Relaxed structures from a DFT study of the Σ17 (223)[1-10] symmetric tilt grain boundary in fcc Ir

They can include metastable forms and reference structures, such as a clean host or a free molecule. Learned potentials proposed many of the starting structures, and made any amorphous part.

One form of the boundary (Ir54), relaxed in r2SCAN:
{"group": "Pnnm", "cell": {"a": 11.21, "b": 25.583, "c": 2.719}, "sites": [["Ir", "2d", 0, 0.5, 0.5], ["Ir", "4g", 0.0293, 0.409, 0], ["Ir", "4g", 0.0428, 0.7708, 0], ["Ir", "4g", 0.0476, 0.3168, 0.5], ["Ir", "4g", 0.0586, 0.8691, 0.5], ["Ir", "4g", 0.0881, 0.961, 0], ["Ir", "4g", 0.1165, 0.0518, 0.5], ["Ir", "4g", 0.1476, 0.1415, 0], ["Ir", "4g", 0.1499, 0.6665, 0], ["Ir", "4g", 0.1627, 0.2286, 0.5], ["Ir", "4g", 0.1767, 0.5736, 0.5], ["Ir", "4g", 0.2053, 0.4823, 0], ["Ir", "4g", 0.2335, 0.3914, 0.5], ["Ir", "4g", 0.2356, 0.8023, 0.5]]}

One form of the boundary (Ir52), relaxed in r2SCAN:
{"group": "Pmn2_1", "cell": {"a": 2.719, "b": 11.21, "c": 24.909}, "sites": [["Ir", "2a", 0, 0.0056, 0.2843], ["Ir", "2a", 0, 0.0673, 0.4705], ["Ir", "2a", 0, 0.079, 0.1305], ["Ir", "2a", 0, 0.1167, 0.6593], ["Ir", "2a", 0, 0.1388, 0.9489], ["Ir", "2a", 0, 0.2003, 0.7603], ["Ir", "2a", 0, 0.2446, 0.3992], ["Ir", "2a", 0, 0.3019, 0.5866], ["Ir", "2a", 0, 0.3161, 0.0313], ["Ir", "2a", 0, 0.3418, 0.2228], ["Ir", "2a", 0, 0.3727, 0.8439], ["Ir", "2a", 0, 0.4257, 0.3246], ["Ir", "2a", 0, 0.457, 0.7455], ["Ir", "2a", 0, 0.4777, 0.513], ["Ir", "2a", 0, 0.4941, 0.1066], ["Ir", "2a", 0, 0.5482, 0.9195], ["Ir", "2a", 0, 0.6567, 0.4363], ["Ir", "2a", 0, 0.6789, 0.1795], ["Ir", "2a", 0, 0.7049, 0.6298], ["Ir", "2a", 0, 0.7262, 0.992], ["Ir", "2a", 0, 0.7763, 0.8074], ["Ir", "2a", 0, 0.8308, 0.3547], ["Ir", "2a", 0, 0.8689, 0.7132], ["Ir", "2a", 0, 0.8887, 0.5407], ["Ir", "2a", 0, 0.9033, 0.0639], ["Ir", "2a", 0, 0.9611, 0.8771]]}

The cleaved cell (Ir54), relaxed in r2SCAN with forces of up to 0.10 eV/Å left:
54
Lattice="2.7188 0 0 0 11.2099 0 0 0 38.5833" pbc="T T F"
Ir 2.04 0.947 6.971
Ir 0.681 3.164 7.367
Ir 2.04 5.444 7.823
Ir 0.681 7.77 8.293
Ir 2.04 10.04 8.604
Ir 0.681 1.139 9.189
Ir 2.04 3.49 9.653
Ir 0.681 5.795 10.099
Ir 2.04 8.098 10.575
Ir 0.681 10.397 10.984
Ir 2.04 1.498 11.493
Ir 0.681 3.799 11.94
Ir 2.04 6.11 12.444
Ir 0.681 8.412 12.887
Ir 2.04 10.724 13.319
Ir 0.681 1.827 13.862
Ir 2.04 4.122 14.247
Ir 0.681 6.45 14.778
Ir 2.04 8.761 15.225
Ir 0.681 11.052 15.646
Ir 2.04 2.171 16.225
Ir 0.681 4.483 16.528
Ir 2.04 6.755 17.161
Ir 0.681 8.96 17.593
Ir 2.04 0.186 17.931
Ir 0.681 2.353 18.749
Ir 2.04 4.663 18.753
Ir 2.04 7.958 19.834
Ir 0.681 10.268 19.831
Ir 0.681 5.791 20.652
Ir 2.04 3.355 20.99
Ir 0.681 1.15 21.422
Ir 2.04 10.088 22.056
Ir 0.681 7.776 22.358
Ir 2.04 5.447 22.937
Ir 0.681 3.156 23.358
Ir 2.04 0.845 23.805
Ir 0.681 9.727 24.337
Ir 2.04 7.432 24.722
Ir 0.681 5.119 25.264
Ir 2.04 2.807 25.696
Ir 0.681 0.505 26.14
Ir 2.04 9.404 26.643
Ir 0.681 7.103 27.09
Ir 2.04 4.792 27.599
Ir 0.681 2.494 28.008
Ir 2.04 0.19 28.484
Ir 0.681 9.095 28.93
Ir 2.04 6.744 29.394
Ir 0.681 4.435 29.979
Ir 2.04 2.166 30.291
Ir 0.681 11.049 30.76
Ir 2.04 8.768 31.216
Ir 0.681 6.552 31.612
